Relaxed point defects in Al2GeTe (I-42d)

Each is one defect in a periodic cell, named by the atoms that it adds and removes. Nearby atoms may have rearranged, and its site needn't be the most stable one. Unless it was free, the lattice is the bulk crystal's, which may come from another functional.

Sb in place of one Te atom (Al64Ge32SbTe31, charge -1), relaxed in r2SCAN+rVV10:
128
Lattice="0 -11.9267 -11.9243 -11.9267 0 -11.9243 11.9267 0 -11.9243" pbc="T T T"
Ge -0.001 -11.925 -35.754
Al -1.438 -10.234 -31.252
Ge 2.984 -8.947 -29.788
Al 1.697 -10.489 -28.375
Al -4.193 -10.436 -28.321
Al -1.747 -7.471 -28.32
Ge 2.985 -11.903 -26.833
Ge 8.944 -11.925 -26.822
Te 0.009 -8.946 -26.837
Ge -2.978 -5.97 -26.831
Ge 2.983 -5.964 -26.821
Al -1.492 -10.693 -25.364
Al 1.477 -7.21 -25.35
Al -7.449 -10.683 -25.338
Al 4.48 -10.7 -25.34
Al -4.473 -7.202 -25.34
Al -1.492 -4.732 -25.339
Te -2.981 -8.95 -23.856
Te 2.982 -8.946 -23.859
Ge 5.969 -11.925 -23.841
Ge -5.962 -5.964 -23.845
Ge 0.001 -5.971 -23.849
Ge 5.965 -5.962 -23.843
Al -4.731 -10.43 -22.36
Al 1.234 -10.436 -22.368
Al -7.199 -7.457 -22.359
Al -1.241 -7.458 -22.361
Al 4.725 -7.46 -22.359
Al -4.727 -4.469 -22.359
Al 1.226 -4.473 -22.361
Al -10.692 -10.427 -22.336
Al 7.21 -10.445 -22.348
Al -1.234 -1.499 -22.338
Te 8.947 -11.923 -20.871
Ge -5.967 -8.947 -20.86
Ge 0.003 -8.946 -20.866
Ge 5.967 -8.946 -20.865
Ge 11.906 -8.939 -20.857
Te -2.981 -5.962 -20.873
Te 2.983 -5.964 -20.877
Ge -5.961 -2.98 -20.861
Ge 0.021 -2.987 -20.858
Ge 5.961 -2.98 -20.864
Al -7.473 -10.178 -19.379
Al -1.495 -10.181 -19.379
Al 4.476 -10.184 -19.375
Al -10.428 -7.728 -19.377
Al -4.47 -7.705 -19.382
Al 1.493 -7.702 -19.376
Al 7.461 -7.711 -19.372
Al -7.456 -4.221 -19.38
Al -1.499 -4.197 -19.377
Al 4.468 -4.216 -19.371
Al -4.454 -1.748 -19.382
Al 1.438 -1.693 -19.329
Ge -2.984 -8.944 -17.882
Ge 2.984 -8.943 -17.882
Ge 8.954 -8.948 -17.903
Te -11.924 -5.968 -17.89
Te -5.962 -5.963 -17.894
Te -0.001 -5.958 -17.893
Te 5.965 -5.964 -17.897
Ge -8.942 -2.982 -17.881
Ge -2.985 -2.977 -17.865
Ge 2.973 -2.979 -17.905
Ge 8.945 -2.984 -17.881
Sb 0 0 -17.886
Al -1.697 -1.439 -16.451
Al -4.223 -10.443 -16.4
Al 1.748 -10.437 -16.394
Al -7.708 -7.449 -16.401
Al -1.743 -7.446 -16.399
Al 4.223 -7.448 -16.395
Al -10.182 -4.48 -16.397
Al -4.217 -4.476 -16.401
Al 1.749 -4.458 -16.397
Al 7.706 -4.479 -16.394
Al -7.702 -1.484 -16.399
Al 4.194 -1.492 -16.398
Te -5.961 -8.945 -14.91
Te 0.002 -8.943 -14.909
Te 5.968 -8.945 -14.912
Ge -2.981 -5.962 -14.898
Ge 2.98 -5.959 -14.906
Te -5.964 -2.982 -14.91
Te -0.007 -2.981 -14.916
Te 5.961 -2.981 -14.913
Ge -8.944 -0.001 -14.897
Ge -2.984 -0.025 -14.908
Al -1.485 -10.691 -13.409
Al -4.472 -7.203 -13.413
Al 1.493 -7.195 -13.413
Al -7.452 -4.722 -13.413
Al -1.476 -4.715 -13.428
Al 4.477 -4.727 -13.417
Al -10.441 -1.233 -13.406
Al -4.479 -1.226 -13.413
Al 1.493 -1.236 -13.439
Al 7.45 -1.243 -13.413
Te -2.979 -8.946 -11.926
Te 2.98 -8.944 -11.928
Ge -0.001 -5.955 -11.925
Te -8.945 -2.98 -11.926
Te -2.981 -2.981 -11.935
Te 2.983 -2.979 -11.933
Te 8.948 -2.983 -11.928
Ge -5.969 0 -11.916
Ge 0.001 -0.001 -11.938
Al -1.224 -7.453 -10.437
Al -4.723 -4.465 -10.433
Al 1.242 -4.469 -10.436
Al -7.209 -1.481 -10.422
Al -1.231 -1.492 -10.444
Al 4.731 -1.497 -10.438
Te -2.98 -5.963 -8.951
Te -2.98 0 -8.952
Te 2.983 0 -8.95
Te 2.983 -5.965 -8.948
Ge -0.001 -2.982 -8.94
Te -8.945 -0.004 -8.946
Al -4.473 -1.743 -7.45
Al 1.496 -1.746 -7.455
Al -1.49 -4.225 -7.45
Te -5.969 -0.001 -5.968
Te 0.001 0 -5.966
Te 5.971 0 -5.969
Al -1.747 -1.49 -4.468
Te 0.001 -2.982 -2.983
